Relaxed structures from a DFT study of these cases:
- (ethylcyclopentadienyl)(pyrrolyl)ruthenium adsorbed on amorphous HfO2 with 6.7 OH per nm²
- the reaction O-H* + Ru(EtCp)(NC4H4) → O-Ru(EtCp)* + pyrrole (Ru(EtCp)(NC4H4) = (ethylcyclopentadienyl)(pyrrolyl)ruthenium) on amorphous HfO2 with 6.7 OH per nm²
- the reaction O-H* + Ru(EtCp)(NC4H4) → O-Ru(NC4H4)* + EtCpH (Ru(EtCp)(NC4H4) = (ethylcyclopentadienyl)(pyrrolyl)ruthenium) on amorphous HfO2 with 6.7 OH per nm²

They can include metastable forms and reference structures, such as a clean host or a free molecule. Learned potentials proposed many of the starting structures, and made any amorphous part.

A slab (C7H22Hf28O63Ru), relaxed in r2SCAN+rVV10 with the first 49 atoms held:
121
Lattice="11.0452 0 0 -0.3012 10.8186 0 0 0 35" pbc="T T F"
H 3.936 6.808 6
O 4.146 7.474 6.655
H 0.503 1.544 7.021
H 2.618 3.776 7.006
O 1.034 0.885 7.479
O 1.971 3.436 7.627
H 6.892 8.544 7.691
O 1.544 9.102 7.87
O 9.528 8.735 8.066
Hf 3.057 7.979 8.209
H 4.377 10.627 8.22
O 2.018 6.307 8.3
O 4.565 9.685 8.312
O 6.901 8.256 8.61
Hf -0.088 9.996 8.558
O 10.165 4.413 8.75
Hf 2.333 1.742 8.914
O 4.261 1.958 8.916
Hf 1.026 4.792 8.981
H 6.879 6.044 8.958
O 9.872 0.572 9.287
O 6.962 5.309 9.578
O 7.57 2.533 9.751
Hf 8.725 8.243 9.782
O 1.72 0.124 9.932
Hf 5.617 9.168 10.042
O 1.548 3.061 10.13
Hf 8.717 4.309 10.109
O 3.958 7.954 10.117
Hf 5.618 2.347 10.356
O 9.403 6.454 10.39
O 10.53 9.066 10.431
O 5.564 0.263 10.567
Hf 8.797 1.012 10.78
O 7.66 9.826 10.836
O 0.983 5.385 10.872
O 5.046 4.194 10.951
O 6.887 7.56 10.973
O 9.74 2.813 11.216
Hf 6.206 5.764 11.69
O 1.466 8.172 11.661
Hf 0.732 10.249 11.7
Hf -0.152 6.857 11.828
Hf 0.517 3.438 11.92
O 7.726 4.499 11.956
O 4.279 2.08 12.061
O 6.846 1.814 12.203
Hf 3.387 7.977 12.179
O 5.192 9.052 12.168
O 9.959 0.165 12.262
O 0.991 1.478 12.346
O 4.188 6.118 12.355
O 2.793 10.179 12.545
Hf 5.144 0.302 12.647
O 10.279 5.039 12.565
Hf 4.046 3.978 12.842
O 9.404 8.104 12.81
Hf 7.38 8.691 12.752
O 2.08 3.941 13.13
O 6.764 6.867 13.477
O 6.707 10.46 13.487
Hf 7.487 3.127 13.592
O 5.81 4.285 13.677
O 0.458 9.909 13.73
O 0.417 6.859 13.891
Hf 10.778 1.055 13.979
O -0.078 3.154 14.177
O 8.864 1.737 14.283
O 3.033 8.118 14.251
O 4.45 0.112 14.532
Hf 10.245 5.155 14.536
O 8.301 4.725 14.771
Hf 10.181 8.62 14.754
Hf 2.277 10.095 14.757
O 7.902 8.745 14.889
O 3.859 2.832 15.015
H 5.882 4.811 15.012
O 3.228 5.201 15.017
Hf 7.89 0.153 15.147
O 1.541 1.217 15.077
O 6.569 1.895 15.078
Hf 1.847 3.291 15.093
Hf 7.498 6.679 15.366
Hf 1.945 6.789 15.353
O 9.607 10.518 15.386
O 9.508 6.851 15.576
O 0.749 5.042 15.788
O 5.901 5.318 15.935
O 0.989 8.604 15.856
Hf 4.907 1.428 16.102
O 3.111 10.73 16.705
O 6.558 0.008 16.76
Hf 4.139 4.56 16.795
H 8.434 3.124 16.991
O 2.277 3.559 17.187
O 2.913 6.431 17.183
O 6.695 7.413 17.167
H 5.735 7.501 17.226
H 6.142 9.984 17.214
H 9.911 5.378 17.338
H 2.79 0.041 17.427
H 1.58 4.183 17.432
O 4.866 2.83 17.473
C 8.401 3.784 17.847
C 9.148 4.998 17.996
Ru 7.032 5.385 17.955
H 2.999 6.896 18.016
H 10.519 7.542 18.138
H 8.887 8.216 18.118
O 4.967 5.511 18.506
C 9.716 7.93 18.767
C 7.556 3.621 18.989
H 6.853 2.816 19.143
C 8.735 5.629 19.219
H 4.937 4.939 19.279
H 10.09 8.828 19.261
C 7.764 4.772 19.828
C 9.254 6.905 19.797
H 8.476 7.337 20.434
H 10.09 6.655 20.465
H 7.249 4.992 20.753

A slab (C4H17Hf28NO63Ru), relaxed in r2SCAN+rVV10 with the first 49 atoms held:
114
Lattice="11.0452 0 0 -0.3012 10.8186 0 0 0 35" pbc="T T F"
H 3.936 6.808 6
O 4.146 7.474 6.655
H 0.503 1.544 7.021
H 2.618 3.776 7.006
O 1.034 0.885 7.479
O 1.971 3.436 7.627
H 6.892 8.544 7.691
O 1.544 9.102 7.87
O 9.528 8.735 8.066
Hf 3.057 7.979 8.209
H 4.377 10.627 8.22
O 2.018 6.307 8.3
O 4.565 9.685 8.312
O 6.901 8.256 8.61
Hf -0.088 9.996 8.558
O 10.165 4.413 8.75
Hf 2.333 1.742 8.914
O 4.261 1.958 8.916
Hf 1.026 4.792 8.981
H 6.879 6.044 8.958
O 9.872 0.572 9.287
O 6.962 5.309 9.578
O 7.57 2.533 9.751
Hf 8.725 8.243 9.782
O 1.72 0.124 9.932
Hf 5.617 9.168 10.042
O 1.548 3.061 10.13
Hf 8.717 4.309 10.109
O 3.958 7.954 10.117
Hf 5.618 2.347 10.356
O 9.403 6.454 10.39
O 10.53 9.066 10.431
O 5.564 0.263 10.567
Hf 8.797 1.012 10.78
O 7.66 9.826 10.836
O 0.983 5.385 10.872
O 5.046 4.194 10.951
O 6.887 7.56 10.973
O 9.74 2.813 11.216
Hf 6.206 5.764 11.69
O 1.466 8.172 11.661
Hf 0.732 10.249 11.7
Hf -0.152 6.857 11.828
Hf 0.517 3.438 11.92
O 7.726 4.499 11.956
O 4.279 2.08 12.061
O 6.846 1.814 12.203
Hf 3.387 7.977 12.179
O 5.192 9.052 12.168
O 9.971 0.169 12.244
O 1.001 1.491 12.361
O 4.188 6.12 12.351
O 2.778 10.168 12.529
Hf 5.156 0.293 12.639
O 10.29 5.043 12.574
Hf 4.041 3.956 12.845
O 9.393 8.09 12.811
Hf 7.363 8.726 12.781
O 2.061 4.026 13.165
O 6.725 6.902 13.486
Hf 7.516 3.146 13.55
O 5.823 4.285 13.626
O 6.676 10.484 13.579
O 0.433 9.897 13.723
O 0.397 6.873 13.922
Hf 10.755 1.047 13.975
O 10.951 3.149 14.186
O 3.012 8.115 14.247
O 8.821 1.698 14.266
O 4.404 0.097 14.502
Hf 10.27 5.176 14.55
O 8.325 4.745 14.711
Hf 2.231 10.055 14.742
O 3.815 2.762 14.837
Hf 10.151 8.586 14.76
O 7.945 8.752 14.879
H 5.913 4.634 15.043
O 1.496 1.219 15.1
O 6.513 2.026 15.145
Hf 1.863 3.267 15.091
O 3.351 5.288 15.123
Hf 7.927 0.145 15.278
Hf 7.445 6.643 15.357
Hf 1.951 6.791 15.39
O 9.635 10.504 15.391
O 9.47 6.824 15.65
O 0.792 5.019 15.79
O 0.995 8.608 15.86
Hf 4.783 1.389 16.022
O 6.098 4.943 16.013
H 9.843 2.89 16.218
O 6.01 10.669 16.601
O 3.019 10.751 16.691
H 5.788 9.737 16.763
Hf 4.183 4.754 16.917
O 6.502 7.514 16.87
C 9.155 2.811 17.042
Ru 7.061 3.076 16.982
O 2.415 3.532 17.169
N 8.463 1.609 17.264
O 2.813 6.48 17.274
H 2.662 0.057 17.381
O 4.964 2.907 17.369
H 1.696 4.085 17.503
H 5.991 7.03 17.541
C 8.812 3.755 18.049
H 9.17 4.774 18.101
H 2.931 7.005 18.067
C 7.718 1.788 18.435
O 4.944 5.71 18.523
H 7.121 0.979 18.827
C 7.921 3.113 18.954
H 5.639 5.225 18.979
H 7.501 3.514 19.864
